Relaxed structures from a DFT study of an interstitial O2 molecule in amorphous Ga-Zn oxide (Ga:Zn = 1:1)

They can include metastable forms and reference structures, such as a clean host or a free molecule. Learned potentials proposed many of the starting structures, and made any amorphous part.

A periodic cell (Ga36O92Zn36, charge -2), relaxed in HSE06:
164
Lattice="12.613 0 0 0 12.613 0 0 0 12.613" pbc="T T T"
O 12.143 10.543 0.013
O 10.456 0.68 0.085
O 2.668 10.446 0.173
Zn 6.084 6.998 0.347
O 0.045 7.401 0.489
O 8.72 10.987 0.605
O 6.556 1.17 0.722
Zn 6.791 3.111 0.795
O 7.039 8.687 0.918
O 0.928 3.12 1.059
O 8.595 3.421 1.114
O 3.986 0.16 1.173
O 11.188 5.072 1.24
Zn 8.989 8.828 1.221
Zn 3.992 2.163 1.274
Zn 9.103 5.191 1.328
Zn 0.199 1.34 1.388
Zn 9.522 1.818 1.413
Ga 3.508 9.222 1.403
Ga 4.391 5.299 1.706
O 0.888 12.21 1.706
Ga 12.1 10.981 1.772
O 5.268 3.637 1.94
Ga 5.707 12.604 1.918
O 5.721 6.474 2.205
Ga 0.514 7.816 2.202
O 8.75 6.8 2.338
O 11.297 2.056 2.384
O 2.779 5.171 2.438
O 2.311 8.203 2.429
Ga 8.864 11.535 2.368
Ga 1.88 3.643 2.53
Zn 2.617 12.235 2.474
Ga 11.483 3.857 2.586
Zn 6.636 9.595 2.712
O 4.677 9.764 2.694
O 6.915 11.522 2.713
O 10.751 11.72 2.675
O 12.345 9.424 2.771
O 8.825 0.743 2.914
O 2.814 2.082 2.857
O 8.91 9.715 2.954
Ga 7.143 6.805 3.359
O 5.322 1.012 3.525
Zn 10.363 6.465 3.515
O 12.351 6.72 3.511
O 0.431 3.914 3.653
O 10.157 4.531 3.65
Zn 10.702 0.75 3.792
Zn 6.026 3.899 3.762
Zn 7.255 0.969 4.025
O 3.01 11.333 4.071
O 7 8.41 4.274
Ga 3.889 1.852 4.403
O 6.874 5.462 4.54
Zn 2.396 7.84 4.469
Ga 4.291 10.12 4.507
Ga 12.218 9.926 4.556
Ga 0.502 5.474 4.671
Ga 8.903 9.085 4.68
O 0.335 11.678 4.728
O 7.327 2.793 4.761
Zn 9.017 3.716 4.942
O 4.501 3.506 5.026
O 9.582 7.376 5.007
O 11.983 0.045 5.147
O 2.108 6.068 5.181
O 10.594 9.938 5.309
O 10.194 1.986 5.435
O 3.876 8.571 5.413
O 0.918 8.979 5.409
O 2.62 1.275 5.542
Zn 2.152 12.071 5.597
O 7.708 0.117 5.728
O 5.549 10.726 5.687
Zn 11.878 2.749 6.04
Zn 3.326 4.815 6.005
O 12.226 4.664 6.087
O 8.242 9.935 6.191
Zn 6.077 2.812 6.294
Zn 6.34 5.816 6.346
Zn 6.538 9.023 6.339
Ga 9.063 1.007 6.539
O 9.222 4.697 6.618
Ga 9.199 6.504 6.551
Ga 6.17 12.183 6.57
O 5.254 1.191 6.821
Ga 9.858 10.442 6.943
O 7.565 7.156 7.074
Ga 1.172 9.672 7.086
Zn 11.99 12.488 7.136
O 4.495 5.955 7.204
O 0.226 1.614 7.287
Zn 2.289 1.857 7.338
Zn 3.901 7.904 7.283
O 2.368 11.066 7.267
O 2.405 3.774 7.373
O 10.004 12.246 7.423
O 6.489 4.216 7.519
O 10.783 6.781 7.62
O 12.271 10.617 7.641
Ga 11.868 5.309 7.744
O 8.532 1.867 8.046
Zn 8.368 3.795 8.118
O 2.038 8.381 8.085
O 5.551 8.688 8.07
O 5.997 11.995 8.424
O 9.86 9.492 8.467
O 3.085 0.694 8.738
Ga 4.926 0.983 8.697
O 11.227 3.923 8.728
Ga 5.045 4.819 8.678
O 0.745 5.841 8.76
Zn 12.37 2.315 9.02
Ga 1.984 4.417 8.998
Zn 6.988 7.507 8.957
Ga 10.513 7.904 9.024
O 4.774 2.933 9.133
Ga 2.514 11.597 9.054
Zn 5.578 10.281 9.188
Zn 9.322 0.621 9.304
Ga 1.103 7.544 9.419
Zn 11.884 10.704 9.586
O 11.198 0.941 9.749
O 6.192 5.862 9.745
O 3.438 5.155 9.84
O 8.87 7.497 9.784
O 12.108 8.384 9.918
O 1.304 3.023 9.971
O 8.721 4.236 10.027
O 3.833 10.747 10.144
O 1.086 11.232 10.147
Zn 8.855 9.559 10.325
Ga 10.519 4.27 10.412
O 6.906 9.473 10.495
O 10.226 10.944 10.537
O 5.151 0.867 10.729
O 2.263 7.587 10.849
O 8.269 0.197 10.9
Ga 4.687 2.708 10.94
Ga 7.212 4.859 10.893
O 10.992 5.91 11.13
Zn 3.147 9.238 11.199
Ga 11.547 1.442 11.459
Ga 2.925 5.947 11.459
O 11.467 3.249 11.563
O 6.213 3.493 11.581
Zn 9.272 6.831 11.565
Ga 6.664 0.331 11.689
Ga 1.442 3.026 11.85
O 1.329 5.044 11.874
Ga 9.587 11.871 11.941
O 0.684 1.113 11.983
Zn 11.745 8.776 11.999
Zn 4.006 11.789 11.992
O 3.327 2.798 12.149
Zn 1.049 11.652 12.086
O 9.851 8.522 12.19
Ga 6.27 9.655 12.204
O 7.712 5.943 12.305
O 5.874 11.406 12.418
Ga 12.275 5.66 12.49
O 4.613 8.711 12.509
O 4.348 5.899 12.571

A periodic cell (Ga36O90Zn36), relaxed in r2SCAN:
162
Lattice="12.613 0 0 0 12.613 0 0 0 12.613" pbc="T T T"
O 4.384 5.869 0.005
O 4.527 8.735 0.011
O 10.387 0.668 0.073
O 2.55 10.463 0.175
Zn 6.072 6.968 0.395
O 12.595 7.45 0.52
O 8.57 10.966 0.549
O 6.402 1.193 0.741
Zn 6.722 3.114 0.809
O 6.972 8.645 1.008
O 0.854 3.137 1.089
O 8.523 3.482 1.096
O 3.869 0.138 1.203
Zn 9.082 5.26 1.168
Zn 9.438 1.867 1.328
Zn 3.92 2.146 1.266
O 11.134 5.088 1.255
Zn 8.931 8.644 1.331
Zn 0.165 1.349 1.411
Ga 3.415 9.279 1.458
Ga 4.368 5.266 1.759
Ga 11.972 11.016 1.78
O 0.76 12.226 1.848
Ga 5.604 12.582 1.922
O 5.213 3.588 1.979
Ga 0.423 7.883 2.236
O 11.207 2.067 2.336
O 5.74 6.4 2.275
Ga 8.721 11.492 2.328
O 8.751 6.779 2.361
O 2.247 8.19 2.426
O 2.742 5.165 2.476
Zn 2.515 12.311 2.542
Ga 1.833 3.63 2.564
Ga 11.446 3.859 2.593
O 6.796 11.467 2.719
O 10.602 11.714 2.721
O 8.664 0.75 2.79
Zn 6.552 9.529 2.821
O 12.3 9.503 2.812
O 4.581 9.659 2.84
O 2.758 2.052 2.877
O 8.77 9.676 2.99
Ga 7.162 6.742 3.413
Zn 10.369 6.419 3.538
O 12.326 6.71 3.496
O 5.258 0.954 3.566
Zn 10.511 0.777 3.65
O 0.384 3.911 3.705
Zn 5.997 3.769 3.776
O 10.188 4.485 3.774
Zn 7.181 0.876 4.032
O 2.866 11.345 4.134
Zn 2.421 7.754 4.33
Ga 3.834 1.802 4.436
O 6.952 8.322 4.392
O 7.012 5.311 4.554
Ga 12.225 10.019 4.625
Ga 4.193 10.2 4.585
Ga 0.512 5.52 4.681
Ga 8.896 9.033 4.73
O 7.328 2.68 4.835
Zn 8.718 4.006 4.855
O 9.549 7.311 5.03
O 4.498 3.449 5.059
O 0.021 11.755 5.123
O 2.157 6.062 5.181
O 10.523 9.952 5.238
O 0.812 8.82 5.334
O 10.422 1.619 5.405
O 2.542 1.248 5.549
Zn 1.87 12.107 5.596
O 3.503 8.768 5.664
O 5.556 10.627 5.722
O 7.691 12.595 5.728
Zn 11.687 3.019 5.949
Zn 3.31 4.749 6.004
O 12.191 4.834 6.121
Zn 11.793 0.198 6.432
Zn 6.04 2.722 6.351
Zn 6.428 5.697 6.382
Zn 6.542 8.931 6.4
O 8.307 9.73 6.419
Ga 9.018 0.966 6.485
O 9.258 4.662 6.621
Ga 9.251 6.494 6.636
Ga 6.137 12.111 6.622
Ga 1.922 9.286 6.679
O 5.197 1.103 6.82
Ga 9.9 10.461 6.902
O 0.099 1.741 7.112
O 7.571 7.064 7.142
O 4.559 5.84 7.191
Zn 2.173 1.853 7.316
O 2.014 10.999 7.27
O 10.104 12.247 7.32
O 2.385 3.755 7.382
Zn 4.038 7.671 7.534
O 6.529 4.113 7.556
O 10.771 6.83 7.727
Ga 11.883 5.364 7.837
O 8.579 1.832 8.008
Zn 8.419 3.765 8.132
O 2.236 8.232 8.147
O 5.586 8.662 8.137
O 11.017 9.83 8.201
O 5.926 11.945 8.482
O 2.958 0.616 8.662
Ga 4.798 0.916 8.702
O 11.222 3.9 8.722
Ga 5.08 4.733 8.704
O 0.784 5.825 8.812
Zn 12.327 2.234 8.94
Ga 1.982 4.366 9.028
Zn 7.04 7.525 9.014
Ga 10.721 8.193 8.967
Ga 2.34 11.534 9.028
O 4.728 2.86 9.119
Zn 9.255 0.608 9.329
Zn 5.511 10.249 9.293
Ga 1.167 7.521 9.482
Zn 11.633 11.19 9.583
O 11.207 0.778 9.739
O 6.226 5.845 9.731
O 9.015 7.886 9.659
O 3.467 5.066 9.887
O 1.246 2.962 9.96
O 8.732 4.233 10.033
O 12.197 8.26 10.091
O 3.686 10.722 10.13
O 0.863 11.298 10.088
Ga 10.539 4.219 10.427
O 9.876 11.031 10.421
O 6.789 9.383 10.621
O 4.952 0.831 10.765
Zn 8.74 9.51 10.799
O 8.135 0.4 10.933
Ga 4.589 2.719 10.941
Ga 7.206 4.821 10.91
O 2.336 7.54 10.9
O 10.971 5.856 11.157
Zn 3.13 9.218 11.255
Zn 9.32 6.859 11.376
Ga 11.549 1.356 11.457
Ga 2.949 5.891 11.505
O 11.486 3.163 11.552
O 6.159 3.472 11.57
Ga 6.512 0.373 11.698
Ga 1.347 3.037 11.857
O 1.295 5.048 11.884
Ga 9.385 11.962 11.927
O 0.671 1.057 12.029
Zn 11.738 8.814 11.992
Zn 3.879 11.84 11.974
Zn 0.979 11.616 12.071
O 3.249 2.842 12.172
O 7.76 6.009 12.235
O 9.798 8.509 12.258
Ga 6.176 9.665 12.336
O 5.755 11.422 12.435
Ga 12.261 5.707 12.527
O 11.989 10.618 12.61
